Relaxed structures: CuInCl4

The amount of Al in CuInCl4 was varied, by putting it in place of one In atom in cells of 48 and 30 atoms. In each cell the atoms and the lattice relaxed.

CuInCl4 (I-4), relaxed in PBEsol (VASP) (doubtful: two programs disagree under PBEsol):
{"group": "I-4", "cell": {"a": 5.477, "c": 10.675}, "sites": [["Cl", "8g", 0.2414, 0.7547, 0.1206], ["Cu", "2a", 0, 0, 0], ["In", "2d", 0, 0.5, 0.75]]}

CuInCl4 (I-4), relaxed in LDA (SIESTA):
{"group": "I-4", "cell": {"a": 5.073, "c": 10.438}, "sites": [["Cl", "8g", 0.2141, 0.2606, 0.3808], ["Cu", "2a", 0, 0, 0], ["In", "2d", 0, 0.5, 0.75]]}

Al substituting for In in CuInCl4 (I-4), 12.5% Al, relaxed in r2SCAN (VASP):
{"group": "I-4", "cell": {"a": 10.868, "c": 21.458}, "sites": [["Al", "2a", 0, 0, 0], ["Cl", "8g", 0.1127, 0.8833, 0.9422], ["Cl", "8g", 0.1188, 0.632, 0.8175], ["Cl", "8g", 0.1217, 0.8763, 0.1878], ["Cl", "8g", 0.1222, 0.3777, 0.1847], ["Cl", "8g", 0.123, 0.1242, 0.3149], ["Cl", "8g", 0.1262, 0.8718, 0.4357], ["Cl", "8g", 0.1268, 0.3719, 0.4361], ["Cl", "8g", 0.1278, 0.628, 0.5636], ["Cu", "8g", 0.0003, 0.2504, 0.3752], ["Cu", "8g", 0.0082, 0.2417, 0.8779], ["In", "2b", 0, 0, 0.5], ["In", "4f", 0, 0.5, 0.5], ["In", "8g", 0.2486, 0.2493, 0.2488]]}

Al substituting for In in CuInCl4 (I-4), 12.5% Al, relaxed in PBEsol (VASP):
{"group": "I-4", "cell": {"a": 10.954, "c": 21.11}, "sites": [["Al", "2a", 0, 0, 0], ["Cl", "8g", 0.1108, 0.882, 0.9414], ["Cl", "8g", 0.1193, 0.6359, 0.8187], ["Cl", "8g", 0.1197, 0.6237, 0.3158], ["Cl", "8g", 0.1214, 0.1279, 0.3155], ["Cl", "8g", 0.1226, 0.1238, 0.8127], ["Cl", "8g", 0.1233, 0.8704, 0.4351], ["Cl", "8g", 0.1248, 0.3712, 0.4362], ["Cl", "8g", 0.1258, 0.3709, 0.9354], ["Cu", "8g", 0.0007, 0.2518, 0.3758], ["Cu", "8g", 0.008, 0.2417, 0.8779], ["In", "2b", 0, 0, 0.5], ["In", "4f", 0, 0.5, 0.5007], ["In", "8g", 0.2479, 0.2506, 0.2487]]}

Al substituting for In in CuInCl4 (I-4), 12.5% Al, relaxed in LDA (SIESTA):
{"group": "I-4", "cell": {"a": 10.139, "c": 20.718}, "sites": [["Al", "2a", 0, 0, 0], ["Cl", "8g", 0.1051, 0.878, 0.6837], ["Cl", "8g", 0.1059, 0.8798, 0.1863], ["Cl", "8g", 0.1064, 0.379, 0.184], ["Cl", "8g", 0.1141, 0.6144, 0.8185], ["Cl", "8g", 0.1175, 0.1321, 0.059], ["Cl", "8g", 0.128, 0.6455, 0.5647], ["Cl", "8g", 0.1304, 0.6442, 0.0659], ["Cl", "8g", 0.1323, 0.1437, 0.5648], ["Cu", "8g", 0.0006, 0.2495, 0.3745], ["Cu", "8g", 0.006, 0.2411, 0.88], ["In", "2b", 0, 0, 0.5], ["In", "4f", 0, 0.5, 0.0009], ["In", "8g", 0.248, 0.75, 0.7508]]}

Al substituting for In in CuInCl4 (I-4), 20% Al, relaxed in r2SCAN (VASP) (doubtful: two programs disagree under PBEsol):
{"group": "I-4", "cell": {"a": 12.165, "c": 10.657}, "sites": [["Al", "2b", 0, 0, 0.5], ["Cl", "8g", 0.0446, 0.1387, 0.615], ["Cl", "8g", 0.0454, 0.1472, 0.1301], ["Cl", "8g", 0.0479, 0.6467, 0.3764], ["Cl", "8g", 0.0513, 0.6585, 0.8611], ["Cl", "8g", 0.2457, 0.2541, 0.3733], ["Cu", "2c", 0, 0.5, 0.25], ["Cu", "8g", 0.1037, 0.8096, 0.7407], ["In", "8g", 0.0982, 0.2968, 0.9974]]}

Al substituting for In in CuInCl4 (I-4), 20% Al, relaxed in PBEsol (VASP) (doubtful: two programs disagree under PBEsol):
{"group": "I-4", "cell": {"a": 12.234, "c": 10.503}, "sites": [["Al", "2b", 0, 0, 0.5], ["Cl", "8g", 0.0429, 0.1391, 0.6164], ["Cl", "8g", 0.0466, 0.1475, 0.1314], ["Cl", "8g", 0.048, 0.6444, 0.3753], ["Cl", "8g", 0.0499, 0.6617, 0.858], ["Cl", "8g", 0.2438, 0.2519, 0.3738], ["Cu", "2c", 0, 0.5, 0.25], ["Cu", "8g", 0.1043, 0.8106, 0.7402], ["In", "8g", 0.0988, 0.2966, 0.9972]]}

Al substituting for In in CuInCl4 (I-4), 20% Al, relaxed in LDA (SIESTA):
{"group": "I-4", "cell": {"a": 11.327, "c": 10.312}, "sites": [["Al", "2b", 0, 0, 0.5], ["Cl", "8g", 0.0355, 0.1379, 0.1323], ["Cl", "8g", 0.0377, 0.6601, 0.3744], ["Cl", "8g", 0.0604, 0.1473, 0.6169], ["Cl", "8g", 0.0636, 0.6438, 0.8613], ["Cl", "8g", 0.2331, 0.7408, 0.1321], ["Cu", "2c", 0, 0.5, 0.25], ["Cu", "8g", 0.0998, 0.8079, 0.7381], ["In", "8g", 0.0967, 0.2982, 0.9977]]}
